Relaxed crystal structures

LaNiCd2 (Cmcm), relaxed in r2SCAN:
{"group": "Cmcm", "cell": {"a": 4.327, "b": 9.787, "c": 8.172}, "sites": [["La", "4c", 0, 0.0548, 0.25], ["Ni", "4c", 0, 0.7871, 0.25], ["Cd", "8f", 0, 0.3477, 0.0491]]}

LaCdSnSb (P4/nmm), relaxed in r2SCAN:
{"group": "P4/nmm", "origin": 2, "cell": {"a": 4.466, "c": 11.177}, "sites": [["La", "2c", 0.25, 0.25, 0.2284], ["Cd", "2b", 0.75, 0.25, 0.5], ["Sn", "2a", 0.75, 0.25, 0], ["Sb", "2c", 0.25, 0.25, 0.6827]]}

BaLaCd2Ge2 (P-3m1), relaxed in r2SCAN:
{"group": "P-3m1", "cell": {"a": 4.584, "c": 9.282}, "sites": [["La", "1a", 0, 0, 0], ["Ba", "1b", 0, 0, 0.5], ["Ge", "2d", "1/3", "2/3", 0.2235], ["Cd", "2d", "2/3", "1/3", 0.2282]]}

SrLaCd2Ge2 (P-3m1), relaxed in r2SCAN:
{"group": "P-3m1", "cell": {"a": 4.559, "c": 8.853}, "sites": [["La", "1a", 0, 0, 0], ["Sr", "1b", 0, 0, 0.5], ["Ge", "2d", "1/3", "2/3", 0.2418], ["Cd", "2d", "2/3", "1/3", 0.2336]]}

LaIrCd2 (Cmcm), relaxed in PBEsol:
{"group": "Cmcm", "cell": {"a": 4.095, "b": 9.813, "c": 8.781}, "sites": [["La", "4c", 0, 0.0653, 0.25], ["Ir", "4c", 0, 0.7808, 0.25], ["Cd", "8f", 0, 0.3536, 0.0426]]}

LaCdIn (P63mc), relaxed in r2SCAN:
{"group": "P6_3mc", "cell": {"a": 4.962, "c": 7.911}, "sites": [["La", "2a", 0, 0, 0.25], ["Cd", "2b", "1/3", "2/3", 0.457], ["In", "2b", "1/3", "2/3", 0.0383]]}

LaCdGa (P63mc), relaxed in PBEsol:
{"group": "P6_3mc", "cell": {"a": 4.711, "c": 7.638}, "sites": [["La", "2a", 0, 0, 0.25], ["Cd", "2b", "1/3", "2/3", 0.4729], ["Ga", "2b", "1/3", "2/3", 0.0463]]}

La2Cd3Sn (P3m1), relaxed in PBEsol:
{"group": "P3m1", "cell": {"a": 4.896, "c": 7.752}, "sites": [["La", "1a", 0, 0, 0.25], ["La", "1a", 0, 0, 0.732], ["Cd", "1b", "1/3", "2/3", 0.4702], ["Cd", "1c", "2/3", "1/3", 0.519], ["Cd", "1c", "2/3", "1/3", 0.9294], ["Sn", "1b", "1/3", "2/3", 0.0316]]}

LaCdTl (P63mc), relaxed in r2SCAN:
{"group": "P6_3mc", "cell": {"a": 4.982, "c": 7.935}, "sites": [["La", "2a", 0, 0, 0.25], ["Cd", "2b", "1/3", "2/3", 0.4598], ["Tl", "2b", "1/3", "2/3", 0.0444]]}

LaYCd2In2 (P3m1), relaxed in PBEsol:
{"group": "P3m1", "cell": {"a": 4.838, "c": 7.558}, "sites": [["La", "1a", 0, 0, 0], ["Y", "1a", 0, 0, 0.5012], ["Cd", "1b", "1/3", "2/3", 0.222], ["In", "1c", "2/3", "1/3", 0.2936], ["Cd", "1c", "2/3", "1/3", 0.6966], ["In", "1b", "1/3", "2/3", 0.777]]}

LaScCd2In2 (P3m1), relaxed in PBEsol:
{"group": "P3m1", "cell": {"a": 4.78, "c": 7.405}, "sites": [["La", "1a", 0, 0, 0], ["Sc", "1a", 0, 0, 0.5015], ["Cd", "1b", "1/3", "2/3", 0.2358], ["In", "1c", "2/3", "1/3", 0.2977], ["Cd", "1c", "2/3", "1/3", 0.6904], ["In", "1b", "1/3", "2/3", 0.7664]]}

LaPtCd2 (Cmcm), relaxed in r2SCAN:
{"group": "Cmcm", "cell": {"a": 4.294, "b": 10.105, "c": 8.605}, "sites": [["La", "4c", 0, 0.0656, 0.25], ["Pt", "4c", 0, 0.7779, 0.25], ["Cd", "8f", 0, 0.3547, 0.0472]]}

LaLuCd2In2 (P3m1), relaxed in r2SCAN:
{"group": "P3m1", "cell": {"a": 4.855, "c": 7.651}, "sites": [["La", "1a", 0, 0, 0], ["Lu", "1a", 0, 0, 0.5018], ["Cd", "1b", "1/3", "2/3", 0.2243], ["In", "1c", "2/3", "1/3", 0.2987], ["Cd", "1c", "2/3", "1/3", 0.6903], ["In", "1b", "1/3", "2/3", 0.7751]]}
